Relaxed surfaces of WHf2V2O12 (Pbcn)

Miller indices refer to the conventional cell with roughly a = 13.0 Å, b = 9.3 Å, c = 9.4 Å. A slab's termination, or an adsorbate's site, needn't be the most stable one. Unless it was free, the lattice is the bulk crystal's, which may come from another functional.

A (100) slab (8 Hf, 48 O, 8 V and 4 W atoms), relaxed in r2SCAN with the first 28 atoms held:
68
Lattice="9.4748 0 0 0 9.6173 0 0 0 27.6269" pbc="T T F"
O 8.163 3.575 11.415
O 1.312 8.384 11.415
O 0.732 1.556 11.732
O 8.742 6.365 11.732
Hf 2.491 0.382 12.172
Hf 6.984 5.191 12.172
V 3.68 3.725 12.431
O 5.365 4.019 12.381
V 5.794 8.534 12.431
O 4.11 8.828 12.381
O 3.394 2.077 12.794
O 6.081 6.886 12.794
O 2.973 4.717 13.619
O 6.502 9.526 13.619
O 7.71 4.717 14.008
O 1.765 9.526 14.008
O 8.132 2.077 14.833
O 1.343 6.886 14.833
V 8.418 3.725 15.196
O 0.627 4.019 15.246
V 1.057 8.534 15.196
O 8.847 8.828 15.246
Hf 7.228 0.382 15.455
Hf 2.246 5.191 15.455
O 5.47 1.556 15.895
O 4.005 6.365 15.895
O 3.426 3.575 16.212
O 6.049 8.384 16.212
O 2.895 0.182 7.646
O 6.58 4.99 7.646
O 3.248 2.826 8.275
O 6.226 7.634 8.275
O 5.405 0.831 8.592
O 4.07 5.64 8.592
V 3.642 1.137 8.664
V 5.833 5.946 8.664
Hf 2.592 4.48 9.071
Hf 6.883 9.288 9.071
O 0.729 3.346 9.423
O 8.746 8.155 9.423
O 8.218 1.28 9.576
O 1.257 6.088 9.576
O 3.054 0.792 10.265
O 6.42 5.601 10.265
W 9.196 2.423 10.539
W 0.279 7.232 10.539
O 3 4.144 10.928
O 6.475 8.953 10.928
O 7.737 4.144 16.698
O 1.737 8.953 16.698
W 4.459 2.423 17.088
W 5.016 7.232 17.088
O 7.792 0.792 17.362
O 1.683 5.601 17.362
O 3.48 1.28 18.051
O 5.995 6.088 18.051
O 5.466 3.346 18.204
O 4.009 8.155 18.204
Hf 7.33 4.48 18.556
Hf 2.145 9.288 18.556
O 0.668 0.831 19.035
V 8.379 1.137 18.963
O 8.807 5.64 19.035
V 1.096 5.946 18.963
O 7.986 2.826 19.352
O 1.489 7.634 19.352
O 7.632 0.182 19.981
O 1.843 4.99 19.981

A (010) slab (16 Hf, 96 O, 16 V and 8 W atoms), relaxed in r2SCAN:
136
Lattice="9.6173 0 0 0 13.0153 0 0 0 35.4143" pbc="T T F"
O 8.105 5.447 7.443
O 6.321 7.568 7.443
O 5.732 1.877 7.745
O 8.694 11.138 7.745
W 7.213 6.508 8.445
V 5.67 1.73 9.308
V 8.756 11.285 9.308
O 6.015 5.509 9.476
O 8.411 7.507 9.476
O 5.086 0.1 9.734
O 9.34 12.916 9.734
O 7.301 1.942 9.996
O 4.646 2.991 9.983
O 0.163 10.024 9.983
O 7.125 11.074 9.996
Hf 9.064 1.563 10.709
Hf 4.678 4.816 10.742
Hf 0.13 8.199 10.742
Hf 5.362 11.452 10.709
O 0.232 3.412 10.831
O 4.577 9.603 10.831
O 0.604 6.166 11.094
O 4.205 6.85 11.094
O 2.73 4.511 11.43
O 2.078 8.504 11.43
O 1.324 0.979 11.706
V 1.065 4.669 11.689
V 3.744 8.346 11.689
O 3.485 12.036 11.706
O 5.759 4.525 12.352
O 8.667 8.49 12.352
O 8.25 1.035 12.519
O 6.176 11.981 12.519
W 2.404 0 12.695
O 0.675 4.602 13.392
O 4.134 8.413 13.392
W 7.213 0 13.536
O 3.384 1.088 13.715
O 1.425 11.927 13.715
V 5.889 4.618 14.063
V 8.537 8.397 14.063
O 6.194 1.013 14.543
O 7.505 4.304 14.479
O 6.921 8.711 14.479
O 8.232 12.002 14.543
O 5.447 6.151 14.612
O 8.979 6.864 14.612
O 4.832 3.482 14.75
O 9.594 9.533 14.75
Hf 9.333 4.902 15.125
Hf 5.093 8.114 15.125
Hf 4.369 1.659 15.508
Hf 0.44 11.357 15.508
O 0.034 3.007 15.791
O 4.775 10.008 15.791
O 0.668 0.327 16.031
O 4.141 12.689 16.031
O 2.654 2.248 16.337
O 1.346 5.526 16.346
O 3.463 7.49 16.346
O 2.155 10.767 16.337
V 1.002 1.883 16.607
V 3.806 11.133 16.607
O 8.201 5.465 16.981
O 6.225 7.55 16.981
O 5.491 1.98 17.143
O 8.935 11.035 17.143
W 2.404 6.508 17.4
W 7.213 6.508 18.015
O 0.682 1.98 18.271
O 4.127 11.035 18.271
O 3.392 5.465 18.434
O 1.417 7.55 18.434
V 5.811 1.883 18.807
V 8.615 11.133 18.807
O 7.462 2.248 19.078
O 6.154 5.526 19.068
O 8.272 7.49 19.068
O 6.964 10.767 19.078
O 5.477 0.327 19.384
O 8.949 12.689 19.384
O 4.843 3.007 19.623
O 9.583 10.008 19.623
Hf 9.178 1.659 19.906
Hf 5.248 11.357 19.906
Hf 4.524 4.902 20.289
Hf 0.284 8.114 20.289
O 0.023 3.482 20.665
O 4.786 9.533 20.665
O 0.638 6.151 20.803
O 4.171 6.864 20.803
O 1.386 1.013 20.871
O 2.696 4.304 20.935
O 2.113 8.711 20.935
O 3.423 12.002 20.871
V 1.08 4.618 21.352
V 3.728 8.397 21.352
O 8.193 1.088 21.699
O 6.233 11.927 21.699
W 2.404 0 21.878
O 5.483 4.602 22.022
O 8.942 8.413 22.022
W 7.213 0 22.719
O 3.441 1.035 22.895
O 1.368 11.981 22.895
O 0.951 4.525 23.062
O 3.858 8.49 23.062
O 6.133 0.979 23.708
V 5.874 4.669 23.725
V 8.552 8.346 23.725
O 8.293 12.036 23.708
O 7.539 4.511 23.985
O 6.887 8.504 23.985
O 5.412 6.166 24.321
O 9.014 6.85 24.321
O 5.041 3.412 24.583
O 9.385 9.603 24.583
Hf 4.255 1.563 24.705
Hf 9.487 4.816 24.672
Hf 4.939 8.199 24.672
Hf 0.554 11.452 24.705
O 2.492 1.942 25.418
O 9.454 2.991 25.432
O 4.972 10.024 25.432
O 2.317 11.074 25.418
O 0.277 0.1 25.68
O 4.532 12.916 25.68
O 1.207 5.509 25.938
O 3.602 7.507 25.938
V 0.861 1.73 26.107
V 3.947 11.285 26.107
W 2.404 6.508 26.97
O 0.923 1.877 27.669
O 3.885 11.138 27.669
O 3.296 5.447 27.971
O 1.513 7.568 27.971
